Relaxed crystal structures

ZnMnSe2 (I-42d), relaxed in HSE06:
{"group": "I-42d", "cell": {"a": 5.825, "c": 11.536}, "sites": [["Mn", "4a", 0, 0, 0], ["Zn", "4b", 0, 0, 0.5], ["Se", "8d", 0.2619, 0.25, 0.125]]}

ZnMn2WN4 (Pmn21), relaxed in HSE06:
{"group": "Pmn2_1", "cell": {"a": 6.561, "b": 5.805, "c": 5.385}, "sites": [["Mn", "4b", 0.2481, 0.3366, 0.995], ["Zn", "2a", 0.5, 0.8403, 0.9972], ["W", "2a", 0, 0.8338, -0.0017], ["N", "4b", 0.2351, 0.6826, 0.8867], ["N", "2a", 0, 0.1353, 0.8799], ["N", "2a", 0.5, 0.1651, 0.8428]]}

ZnMn2WN4 (Pmn21), relaxed in r2SCAN:
{"group": "Pmn2_1", "cell": {"a": 6.501, "b": 5.741, "c": 5.374}, "sites": [["Mn", "4b", 0.2487, 0.3402, 0.995], ["Zn", "2a", 0.5, 0.8402, 0.998], ["W", "2a", 0, 0.8339, -0.0024], ["N", "4b", 0.2378, 0.6823, 0.8805], ["N", "2a", 0, 0.1414, 0.8792], ["N", "2a", 0.5, 0.1678, 0.8454]]}

ZnMn2WN4 (I-42m), relaxed in HSE06:
{"group": "I-42m", "cell": {"a": 4.634, "c": 9.449}, "sites": [["W", "2a", 0, 0, 0], ["Zn", "2b", 0, 0, 0.5], ["Mn", "4d", 0, 0.5, 0.25], ["N", "8i", 0.2323, 0.2323, 0.1144]]}

ZnMn2WN4 (I-4), relaxed in HSE06:
{"group": "I-4", "cell": {"a": 4.714, "c": 9.161}, "sites": [["W", "2a", 0, 0, 0], ["Mn", "2b", 0, 0, 0.5], ["Mn", "2c", 0, 0.5, 0.25], ["Zn", "2d", 0, 0.5, 0.75], ["N", "8g", 0.2325, 0.2242, 0.1177]]}

PtZnP6 (Pn-3), relaxed in HSE06:
{"group": "Pn-3", "origin": 1, "cell": {"a": 8.219}, "sites": [["Pt", "4b", 0.25, 0.25, 0.25], ["Zn", "4c", 0.75, 0.75, 0.75], ["P", "24h", 0.0032, 0.3644, 0.1328]]}

ZnMn2WN4 (P-42m), relaxed in HSE06:
{"group": "P-42m", "cell": {"a": 4.617, "c": 4.75}, "sites": [["W", "1a", 0, 0, 0], ["Zn", "1d", 0.5, 0.5, 0], ["Mn", "2f", 0.5, 0, 0.5], ["N", "4n", 0.2333, 0.2333, 0.2278]]}

ZnMn2TaON3 (Cm), relaxed in HSE06:
{"group": "Cm", "cell": {"a": 6.635, "b": 6.557, "c": 5.798, "beta": 124.38}, "sites": [["Ta", "2a", 0, 0, 0], ["Zn", "2a", 0.5062, 0, -0.0185], ["Mn", "4b", 0.5024, 0.2588, 0.5062], ["O", "2a", 0.3552, 0, 0.2362], ["N", "2a", 0.8746, 0, 0.2286], ["N", "4b", 0.8785, 0.2375, 0.7644]]}

Ru3ZnSi4 (P-4n2), relaxed in HSE06:
{"group": "P-4n2", "cell": {"a": 5.632, "c": 13.486}, "sites": [["Ru", "2a", 0, 0, 0], ["Ru", "4e", 0, 0, 0.3288], ["Ru", "2d", 0, 0.5, 0.75], ["Ru", "4h", 0, 0.5, 0.0748], ["Zn", "4f", 0.157, 0.343, 0.25], ["Si", "8i", 0.2798, 0.1484, 0.4387], ["Si", "8i", 0.3194, 0.3388, 0.658]]}
